Relaxed surfaces of Sr8Bi5I (I-4)

Miller indices refer to the conventional cell with roughly a = 10.1 Å, c = 10.2 Å. A slab's termination, or an adsorbate's site, needn't be the most stable one. Unless it was free, the lattice is the bulk crystal's, which may come from another functional.

A (100) slab (15 Bi, 3 I and 24 Sr atoms), relaxed in r2SCAN+rVV10 with the first 19 atoms held:
42
Lattice="10.1297 0 0 0 10.1316 0 0 0 30.6047" pbc="T T F"
Bi 5.065 5.066 12.017
I 0 7.599 12.017
Sr 8.257 4.382 12.775
Sr 6.765 8.122 12.765
Bi 7.589 1.19 13.353
Sr 4.317 2.01 13.717
Sr 0.758 0.683 13.89
Bi 3.73 8.942 14.542
Bi 1.335 3.876 14.558
Sr 4.307 5.749 15.21
Sr 0.747 7.075 15.383
Bi 7.605 6.256 15.747
Sr 8.43 3.056 16.335
Sr 6.937 9.448 16.325
Bi 0 0 17.082
I 5.065 2.533 17.082
Sr 1.7 3.056 17.83
Sr 3.192 9.448 17.84
Bi 2.524 6.256 18.418
Sr 1.293 3.17 7.909
Bi 2.433 6.158 8.331
Sr 9.443 6.895 8.791
Sr 5.648 5.8 8.876
Bi 8.449 3.773 9.247
Bi 6.698 8.873 9.399
Sr 5.678 1.908 10.19
Sr 9.2 0.723 10.393
Bi 2.349 1.303 10.593
Sr 3.402 8.305 10.853
Sr 1.942 4.525 11.351
Sr 9.436 7.064 18.762
Sr 5.726 5.691 18.913
Bi 8.643 3.884 19.836
Bi 6.604 8.897 19.886
Sr 9.491 0.636 20.253
Bi 2.549 1.155 20.638
Sr 5.632 2.141 20.862
Sr 1.708 4.347 21.357
Sr 3.626 8.104 21.402
Sr 7.553 6.31 22.14
I 0.402 7.572 22.233
Bi 4.705 5.056 22.29

A (100) slab (15 Bi, 3 I and 24 Sr atoms), relaxed in r2SCAN+rVV10:
42
Lattice="10.1297 0 0 0 10.1316 0 0 0 30.6105" pbc="T T F"
Bi 9.081 3.799 7.724
Sr 5.997 2.726 8.239
Sr 9.803 0.789 8.442
Bi 2.997 0.983 8.876
Sr 1.899 4.032 9.313
Sr 3.1 8.039 9.768
Bi 5.005 5.304 10.071
I 10.001 7.659 10.189
Sr 8.341 4.39 10.896
Sr 6.706 8.057 11.123
Bi 7.666 1.127 11.431
Sr 4.443 1.921 11.785
Sr 0.833 0.677 12.177
Bi 1.389 3.861 12.749
Bi 3.752 8.916 12.864
Sr 4.297 5.671 13.415
Sr 0.734 7.047 13.585
Bi 7.598 6.231 13.96
Sr 8.436 3.047 14.523
Sr 6.943 9.451 14.53
I 5.065 2.493 15.305
Bi 0 10.115 15.305
Sr 1.694 3.047 16.088
Sr 3.186 9.451 16.08
Bi 2.532 6.231 16.65
Sr 9.396 7.047 17.025
Sr 5.833 5.671 17.195
Bi 6.378 8.916 17.746
Bi 8.74 3.861 17.861
Sr 9.297 0.677 18.433
Sr 5.687 1.921 18.825
Bi 2.464 1.127 19.18
Sr 3.424 8.057 19.488
Sr 1.788 4.39 19.715
I 0.129 7.659 20.422
Bi 5.124 5.304 20.54
Sr 7.03 8.039 20.843
Sr 8.231 4.032 21.298
Bi 7.133 0.983 21.735
Sr 0.327 0.789 22.169
Sr 4.133 2.726 22.371
Bi 1.048 3.799 22.886

A (110) slab (20 Bi, 4 I and 32 Sr atoms), relaxed in r2SCAN+rVV10 with the first 26 atoms held:
56
Lattice="8.7731 0 0 -2.9273 16.5438 0 0 0 29.7256" pbc="T T F"
Sr 6.2 0.642 11.955
Sr 0.35 8.913 11.955
Bi 1.382 5.724 12.122
Bi 4.305 13.996 12.122
Sr 3.173 3.081 13.003
Sr 4.633 7.02 13.012
Sr 6.096 11.353 13.003
Sr -1.217 15.292 13.012
Bi -0.001 1.457 14.011
Bi 2.922 9.729 14.011
Sr 7.648 4.572 14.074
Sr 1.798 12.844 14.074
I 4.387 0 14.863
I -1.464 8.272 14.863
Bi 4.474 4.622 15.715
Sr 1.912 6.72 15.651
Bi -1.376 12.894 15.715
Sr 4.835 14.992 15.651
Sr 6.459 2.106 16.714
Sr 1.886 2.171 16.723
Sr 0.608 10.378 16.714
Sr 4.809 10.443 16.723
Bi -0.01 4.74 17.603
Bi 2.913 13.012 17.603
Sr 6.1 6.776 17.771
Sr 0.25 15.048 17.771
I 1.788 4.187 7.77
Bi 7.144 0.412 8.533
Sr 4.625 2.415 8.612
Bi 1.464 8.813 8.602
Sr -1.041 10.652 8.667
Sr -0.743 6.392 9.481
Sr 3.469 6.471 9.534
Sr 2.011 14.707 9.601
Sr -2.385 14.888 9.609
Sr 0.249 2.613 10.347
Bi 5.866 8.821 10.523
Bi 2.908 0.557 10.602
Sr 3.173 10.84 10.59
Bi 5.873 4.248 11.08
Bi -0.031 12.531 11.136
Bi 8.693 0.015 18.612
Bi 2.761 8.33 18.637
Bi 4.369 1.555 19.119
Bi -1.528 9.842 19.198
Sr 6.288 13.082 19.188
Sr 3.274 4.725 19.33
Sr 1.37 11.313 20.129
Sr 2.994 15.406 20.127
Sr 7.355 3.052 20.18
Sr 0.072 6.967 20.249
Sr 2.034 0.583 21.105
Bi 5.88 5.728 21.137
Sr 4.909 8.671 21.069
Bi 0.095 14.055 21.185
I 1.302 3.817 21.941

A (130) slab (20 Bi, 4 I and 32 Sr atoms), relaxed in r2SCAN+rVV10 with the first 25 atoms held:
56
Lattice="10.1316 0 0 -5.0658 16.0165 0 0 0 28.7076" pbc="T T F"
Bi -3.876 13.199 12.284
Bi -1.19 9.141 12.366
Sr 4.382 3.268 12.461
Sr 3.056 14.168 12.581
Sr 0.683 6.116 12.687
Bi 5.066 0 12.752
Sr 5.749 9.901 12.817
Sr 8.122 1.849 12.924
Sr -0.683 12.748 13.043
Bi 3.876 6.875 13.138
Bi 1.19 2.817 13.221
Sr 7.075 6.578 14.107
I 2.533 11.212 14.354
Sr -3.056 15.845 14.601
Bi 6.256 3.589 15.487
Bi 3.876 15.548 15.569
Sr -0.683 9.675 15.665
Sr 3.056 4.558 15.784
Sr 5.749 12.522 15.891
Sr 5.749 0.291 16.02
Bi 0 6.407 15.955
Sr 3.056 8.255 16.127
Sr -0.683 3.139 16.246
Bi -1.19 13.282 16.342
Bi 6.256 9.224 16.424
Sr 2.224 9.715 7.796
Bi 0.966 6.984 9.048
Bi 3.779 2.758 9.171
Bi 5.24 9.591 9.191
Sr 4.387 13.081 9.337
Sr 5.901 0.125 9.505
Sr 0.568 3.469 9.605
Sr 4.021 6.12 9.709
Sr -2.129 7.57 9.671
Bi 1.17 12.389 9.799
Bi 9.098 0.37 9.895
Sr -2.04 11.382 9.926
Sr 2.105 0.301 10.913
I 7.574 4.744 11.158
Sr 1.979 9.429 11.427
Sr 1.993 13.006 17.279
I 2.511 1.626 17.503
Sr 7.141 6.2 17.935
Bi 3.919 5.956 18.73
Bi 1.321 10.058 18.792
Sr -1.989 10.9 18.912
Sr 9.128 0.267 19.018
Sr -2.102 14.82 19.046
Sr 5.643 2.929 19.105
Sr 0.731 6.421 19.251
Sr 4.557 9.205 19.449
Bi 5.279 12.869 19.442
Bi 8.861 3.613 19.492
Bi 0.995 15.425 19.636
I -2.545 8.224 20.676
Sr 2.307 12.662 20.859

A (121) slab (15 Bi, 3 I and 24 Sr atoms), relaxed in r2SCAN+rVV10 with the first 17 atoms held:
42
Lattice="8.7731 0 0 -0.0022 14.3269 0 0 0 27.838" pbc="T T F"
Sr 0.25 13.369 11.7
Sr 1.708 8.797 11.836
Sr 6.198 10.965 11.867
Sr 3.534 2.69 12.585
Sr 7.734 2.742 12.625
Bi 5.848 0.001 13.031
Bi 1.549 5.368 12.978
Sr 7.76 7.217 13.971
Sr 3.171 12.554 13.994
I 4.384 8.955 14.065
Bi 8.77 10.643 14.055
Bi 1.382 0.956 14.553
Bi 5.838 4.527 14.672
Sr 7.646 13.309 15.668
Sr 3.175 6.206 15.835
Sr 4.633 1.634 15.971
Sr 0.35 3.802 16.002
Sr 7.871 1.239 8.054
Bi 2.577 7.449 8.647
Sr 4.871 9.777 8.61
Sr 0.535 10.063 8.599
Bi 7.139 12.511 8.751
Bi 6.038 3.225 9.755
Sr 0.171 5.501 9.813
I 1.648 1.801 9.939
Sr 4.664 14.325 9.928
Bi 7.203 8.173 10.528
Bi 2.902 11.64 10.631
Sr 4.646 6.054 10.861
Sr 1.813 9.781 16.655
Bi 8.664 7.027 17.213
Sr 6.602 9.776 17.199
Bi 4.459 12.634 17.292
Sr 1.785 0.346 18
Sr 5.933 5.277 18.074
I 7.411 2.016 18.286
Bi 3.03 3.438 18.299
Bi 4.178 8.114 18.719
Bi 0.128 11.837 18.857
Sr 1.825 6.113 19.585
Sr 6.42 13.624 19.628
Sr 3.122 10.936 19.883

A (100) slab (30 Bi, 6 I and 48 Sr atoms), relaxed in r2SCAN+rVV10 with the first 40 atoms held:
84
Lattice="10.1297 0 0 0 20.2632 0 0 0 30.5946" pbc="T T F"
Sr 1.873 4.382 12.007
Sr 3.365 8.122 12.017
Sr 1.873 14.514 12.007
Sr 3.365 18.254 12.017
Bi 5.065 5.066 12.765
I 0 7.599 12.765
Bi 5.065 15.197 12.765
I 0 17.73 12.765
Sr 8.257 4.382 13.522
Sr 6.765 8.122 13.512
Sr 8.257 14.514 13.522
Sr 6.765 18.254 13.512
Bi 7.589 1.19 14.1
Bi 7.589 11.322 14.1
Sr 4.317 2.01 14.465
Sr 4.317 12.141 14.465
Sr 0.758 0.683 14.637
Sr 0.758 10.815 14.637
Bi 1.335 3.876 15.305
Bi 3.73 8.942 15.289
Bi 1.335 14.007 15.305
Bi 3.73 19.073 15.289
Sr 4.307 5.749 15.957
Sr 4.307 15.881 15.957
Sr 0.747 7.075 16.13
Sr 0.747 17.207 16.13
Bi 7.605 6.256 16.494
Bi 7.605 16.387 16.494
Sr 8.43 3.056 17.082
Sr 6.937 9.448 17.072
Sr 8.43 13.188 17.082
Sr 6.937 19.58 17.072
Bi 0 0 17.83
I 5.065 2.533 17.83
Bi 0 10.132 17.83
I 5.065 12.665 17.83
Sr 1.7 3.056 18.577
Sr 3.192 9.448 18.587
Sr 1.7 13.188 18.577
Sr 3.192 19.58 18.587
I 4.578 12.436 7.47
Bi 0.298 0.051 7.573
Sr 1.206 3.056 8.355
Sr 3.823 9.408 8.503
Sr 1.556 13.432 8.484
Sr 3.303 19.506 8.485
Bi 2.551 6.361 9.02
Sr 9.567 17.428 8.954
Bi 2.563 16.357 9.233
Sr 9.536 6.989 9.538
Sr 5.786 15.909 9.622
Sr 5.756 5.742 9.693
Bi 8.718 14.059 10.041
Bi 6.697 8.924 10.1
Bi 6.488 19.028 10.144
Bi 8.637 3.942 10.165
Sr 9.431 0.648 10.702
Sr 5.733 12.221 10.818
Sr 5.884 1.903 11.112
Sr 9.239 10.965 11.086
Bi 2.439 11.251 11.195
Bi 2.597 1.236 11.406
Bi 2.472 6.311 19.181
Bi 2.63 16.304 19.41
Sr 9.313 6.967 19.485
Sr 5.961 16.042 19.508
Sr 9.467 17.295 19.778
Sr 5.763 5.707 19.892
Bi 6.554 9.01 20.419
Bi 8.707 3.841 20.455
Bi 8.497 13.984 20.49
Bi 6.478 19.125 20.568
Sr 9.434 10.807 20.904
Sr 9.407 0.718 20.967
Sr 5.655 12.058 21.059
Bi 2.498 1.159 21.372
Sr 5.622 2.223 21.631
Bi 2.511 11.418 21.564
Sr 1.757 4.303 22.115
Sr 1.242 14.47 22.091
Sr 3.507 18.496 22.116
Sr 3.854 8.118 22.233
Bi 4.763 5.117 23.016
I 0.491 17.488 23.132

A (110) slab (30 Bi, 6 I and 48 Sr atoms), relaxed in r2SCAN+rVV10 with the first 38 atoms held:
84
Lattice="8.7731 0 0 -2.9273 16.5438 0 0 0 36.8884" pbc="T T F"
Bi -0.001 1.457 14.011
Bi 2.922 9.729 14.011
Sr 7.648 4.572 14.074
Sr 1.798 12.844 14.074
I 4.387 0 14.863
I -1.464 8.272 14.863
Bi 4.474 4.622 15.715
Sr 1.912 6.72 15.651
Bi -1.376 12.894 15.715
Sr 4.835 14.992 15.651
Sr 6.459 2.106 16.714
Sr 1.886 2.171 16.723
Sr 0.608 10.378 16.714
Sr 4.809 10.443 16.723
Bi -0.01 4.74 17.603
Bi 2.913 13.012 17.603
Sr 6.1 6.776 17.771
Sr 0.25 15.048 17.771
Bi 0 0 18.444
Bi 2.923 8.272 18.444
Sr 3.275 4.778 19.118
Sr 6.198 13.049 19.118
Bi 4.307 1.588 19.285
Bi -1.543 9.86 19.285
Sr 7.558 2.884 20.175
Sr 0.248 7.217 20.166
Sr 1.708 11.156 20.175
Sr 3.171 15.489 20.166
Sr 1.8 0.436 21.237
Bi 5.847 5.593 21.174
Sr 4.723 8.708 21.237
Bi -0.003 13.865 21.174
I 1.461 4.136 22.026
I 4.384 12.408 22.026
Sr 4.837 2.584 22.814
Sr -1.013 10.856 22.814
Bi 7.399 0.486 22.878
Bi 1.549 8.758 22.878
I 1.81 4.183 7.805
Bi 7.162 0.427 8.564
Sr 4.623 2.396 8.64
Bi 1.451 8.8 8.628
Sr -1.052 10.641 8.692
Sr -0.738 6.4 9.514
Sr 3.468 6.482 9.563
Sr 2.031 14.724 9.641
Sr -2.369 14.898 9.664
Sr 0.257 2.608 10.361
Bi 5.859 8.807 10.554
Sr 3.152 10.837 10.603
Bi 2.919 0.553 10.666
Bi 5.877 4.256 11.087
Bi -0.027 12.542 11.138
Sr 6.227 0.697 11.992
Sr 0.353 8.898 12.016
Bi 4.299 13.98 12.131
Bi 1.386 5.734 12.178
Sr 3.166 3.107 12.961
Sr 4.632 6.993 13.046
Sr 6.11 11.356 12.964
Sr -1.211 15.278 13.123
Sr 3.517 6.215 23.811
Sr -2.266 14.523 23.798
Sr 1.894 14.605 23.904
Sr -1.083 6.28 23.955
Bi 2.908 0.61 24.688
Bi 5.858 8.868 24.786
Sr 0.217 2.593 24.899
Sr 3.174 10.943 24.871
Bi -0.073 12.443 25.749
Bi 5.673 4.18 25.8
Bi 4.394 13.968 26.227
Bi 1.394 5.688 26.329
Sr 0.457 8.951 26.324
Sr 6.201 0.587 26.476
Sr 4.282 7.173 27.268
Sr 5.921 11.265 27.267
Sr -1.416 15.45 27.287
Sr 2.98 2.82 27.367
Sr 7.845 4.517 28.216
Sr 2.06 12.999 28.228
Bi 0.033 1.571 28.266
Bi 3.018 9.927 28.311
I 1.293 16.228 29.06

A (130) slab (30 Bi, 6 I and 48 Sr atoms), relaxed in r2SCAN+rVV10 with the first 27 atoms held:
84
Lattice="10.1316 0 0 -5.0658 16.0165 0 0 0 35.1142" pbc="T T F"
Sr -3.056 15.845 14.601
Bi 6.256 3.589 15.487
Bi 3.876 15.548 15.569
Sr -0.683 9.675 15.665
Sr 3.056 4.558 15.784
Sr 5.749 12.522 15.891
Sr 5.749 0.291 16.02
Bi 0 6.407 15.955
Sr 3.056 8.255 16.127
Sr -0.683 3.139 16.246
Bi -1.19 13.282 16.342
Bi 6.256 9.224 16.424
Sr 2.01 12.985 17.31
I 2.533 1.602 17.557
Sr 7.075 6.235 17.804
Bi 1.19 9.996 18.69
Bi 3.876 5.938 18.773
Sr 9.448 0.065 18.868
Sr -2.01 10.964 18.987
Sr 5.749 2.912 19.094
Sr 0.683 6.697 19.224
Bi 5.066 12.813 19.159
Sr -2.01 14.662 19.33
Sr 4.382 9.545 19.45
Bi 8.942 3.672 19.545
Bi 1.19 15.63 19.627
Sr 2.01 3.375 20.513
Sr 2.19 9.74 7.761
Bi 0.877 7.007 9.013
Bi 3.778 2.767 9.15
Bi 5.206 9.596 9.152
Sr 4.386 13.08 9.312
Sr 5.92 0.126 9.484
Sr 0.558 3.477 9.567
Sr 3.946 6.144 9.59
Sr -2.203 7.567 9.737
Bi 1.159 12.412 9.769
Bi 9.118 0.389 9.885
Sr -2.032 11.358 9.92
Sr 2.131 0.303 10.903
I 7.62 4.709 11.196
Sr 1.877 9.43 11.382
Bi -3.837 13.181 12.184
Sr 4.418 3.295 12.423
Bi -1.267 9.166 12.428
Sr 3.08 14.208 12.591
Sr 0.652 6.08 12.72
Bi 0.071 15.996 12.732
Sr 5.648 9.891 12.798
Sr 8.189 1.833 12.909
Bi 3.865 6.929 12.966
Sr -0.655 12.789 13.082
Bi 1.223 2.829 13.248
Sr 7.036 6.558 14.123
I 2.514 11.226 14.274
I 7.579 8.005 20.722
Sr 1.976 12.647 21.023
Bi 1.191 0.372 21.811
Sr 4.446 6.46 22.034
Bi -1.2 12.294 22.045
Sr 8.155 1.356 22.243
Bi 5.101 3.241 22.347
Sr 0.619 9.308 22.435
Sr 5.735 13.138 22.425
Sr 8.153 5.025 22.598
Bi 3.834 10.028 22.656
Sr -0.7 15.979 22.688
Bi 1.234 6.05 22.775
Sr 6.982 9.803 23.661
I 2.53 14.44 23.921
Sr 2.078 3 24.318
Bi 9.005 2.752 25.179
Bi 6.443 6.852 25.205
Sr 3.135 7.679 25.291
Sr 2.99 11.579 25.405
Sr -0.992 13.071 25.449
Sr -4.484 15.735 25.559
Sr 5.795 3.223 25.665
Bi 3.788 0.415 25.911
Sr -0.445 6.022 25.858
Bi 0.266 9.648 25.928
Bi 6.064 12.215 26.037
I 2.591 4.991 27.05
Sr -2.736 9.454 27.261
